Relaxed structures: P-3m1 SnSe2(0001) on R-3m Bi2Te3(0001)

4 cells of SnSe2(0001) on 3 of Bi2Te3(0001), with [2-1-10] along [10-10]; the film is strained by −0.8% and −0.8% in the plane and +1.6% along its normal. The learned potential PET-MAD placed the film on the substrate, for up to three pairs of terminations. DFT then relaxed up to 6 Å on each side of the interface, with the rest of the substrate held and the rest of the film rigid, and the same atoms of each slab alone.

The interface (18 Bi, 32 Se, 16 Sn and 27 Te atoms), relaxed in r2SCAN+rVV10:
93
Lattice="0 7.6092 0 -6.5898 -3.8046 0 0 0 67.2" pbc="T T F"
Te -6.583 -3.8 6.667
Te -4.386 0.005 6.667
Te -2.189 3.81 6.667
Bi -4.386 -2.531 8.374
Bi -6.583 1.273 8.374
Bi -2.19 1.273 8.374
Te -6.586 -1.264 10.438
Te -2.193 -1.264 10.438
Te -4.39 2.54 10.438
Bi -4.393 0 12.474
Bi 0 0 12.474
Bi -2.197 3.805 12.474
Te -4.393 -2.536 14.193
Te -2.197 1.268 14.193
Te 0 5.073 14.193
Te -2.197 -1.268 17.206
Te -4.393 2.536 17.206
Te 0 2.536 17.206
Bi -4.393 0 18.925
Bi 0 0 18.925
Bi -2.197 3.805 18.925
Te -4.393 -2.536 20.963
Te -2.197 1.268 20.963
Te 0 5.073 20.963
Bi -2.197 -1.268 23.001
Bi -4.393 2.536 23.001
Bi 0 2.536 23.001
Te -4.393 0 24.72
Te 0 0 24.72
Te -2.197 3.805 24.72
Te -4.393 -2.536 27.733
Te -2.197 1.268 27.733
Te 0 5.073 27.733
Bi -2.197 -1.268 29.452
Bi -4.393 2.536 29.452
Bi 0 2.536 29.452
Te -4.4 -0.003 31.496
Te -6.587 3.799 31.482
Te -2.199 3.81 31.484
Bi -4.402 -2.538 33.53
Bi -2.198 1.269 33.517
Bi -0.004 5.067 33.534
Te -6.589 -1.27 35.242
Te -2.217 -1.247 35.223
Te -4.385 2.512 35.229
Se -4.682 -0.089 38.627
Se -1.421 1.8 38.637
Se -4.693 3.741 38.65
Se -1.367 5.585 38.653
Sn -5.792 -1.99 40.221
Sn -2.492 -0.1 40.221
Sn -5.779 1.809 40.233
Sn -2.492 3.709 40.241
Se -3.588 -1.988 41.809
Se -0.299 -0.092 41.807
Se -3.595 1.807 41.814
Se -0.288 3.699 41.814
Se -4.693 -0.095 44.882
Se -1.399 1.807 44.882
Se -4.693 3.709 44.882
Se -1.399 5.611 44.882
Sn -5.793 -1.998 46.47
Sn -2.498 -0.096 46.47
Sn -5.793 1.806 46.47
Sn -2.498 3.709 46.47
Se -3.596 -1.998 48.057
Se -0.301 -0.095 48.057
Se -3.596 1.807 48.057
Se -0.301 3.709 48.057
Se -4.693 -0.095 51.203
Se -1.399 1.807 51.203
Se -4.693 3.709 51.203
Se -1.399 5.611 51.203
Sn -5.793 -1.998 52.791
Sn -2.498 -0.096 52.791
Sn -5.793 1.806 52.791
Sn -2.498 3.709 52.791
Se -3.596 -1.998 54.378
Se -0.301 -0.095 54.378
Se -3.596 1.807 54.378
Se -0.301 3.709 54.378
Se -4.686 -0.092 57.427
Se -1.392 1.811 57.427
Se -4.686 3.713 57.427
Se -1.392 5.615 57.427
Sn -5.785 -1.995 59.011
Sn -2.49 -0.093 59.011
Sn -5.785 1.809 59.011
Sn -2.49 3.711 59.011
Se -3.59 -1.994 60.587
Se -0.295 -0.092 60.587
Se -3.59 1.81 60.587
Se -0.295 3.713 60.587

The strained slab of P-3m1 SnSe2(0001) alone (32 Se and 16 Sn atoms), relaxed in r2SCAN+rVV10:
48
Lattice="0 7.6092 0 -6.5898 -3.8046 0 0 0 35.84" pbc="T T F"
Se -4.694 -0.091 6.964
Se -1.399 1.811 6.964
Se -4.694 3.714 6.964
Se -1.399 5.616 6.964
Sn -5.79 -1.993 8.54
Sn -2.495 -0.091 8.54
Sn -5.79 1.812 8.54
Sn -2.495 3.714 8.54
Se -3.595 -1.995 10.124
Se -0.3 -0.093 10.124
Se -3.595 1.809 10.124
Se -0.3 3.712 10.124
Se -4.702 -0.103 13.171
Se -1.407 1.799 13.171
Se -4.702 3.701 13.171
Se -1.407 5.604 13.171
Sn -5.802 -2.006 14.76
Sn -2.507 -0.104 14.76
Sn -5.802 1.799 14.76
Sn -2.507 3.701 14.76
Se -3.605 -2.005 16.346
Se -0.31 -0.103 16.346
Se -3.605 1.799 16.346
Se -0.31 3.702 16.346
Se -4.702 -0.103 19.492
Se -1.407 1.799 19.492
Se -4.702 3.701 19.492
Se -1.407 5.604 19.492
Sn -5.802 -2.006 21.08
Sn -2.507 -0.104 21.08
Sn -5.802 1.799 21.08
Sn -2.507 3.701 21.08
Se -3.605 -2.005 22.667
Se -0.31 -0.103 22.667
Se -3.605 1.799 22.667
Se -0.31 3.702 22.667
Se -4.695 -0.099 25.716
Se -1.401 1.803 25.716
Se -4.695 3.705 25.716
Se -1.401 5.608 25.716
Sn -5.794 -2.003 27.3
Sn -2.499 -0.101 27.3
Sn -5.794 1.801 27.3
Sn -2.499 3.704 27.3
Se -3.599 -2.002 28.876
Se -0.304 -0.1 28.876
Se -3.599 1.803 28.876
Se -0.304 3.705 28.876
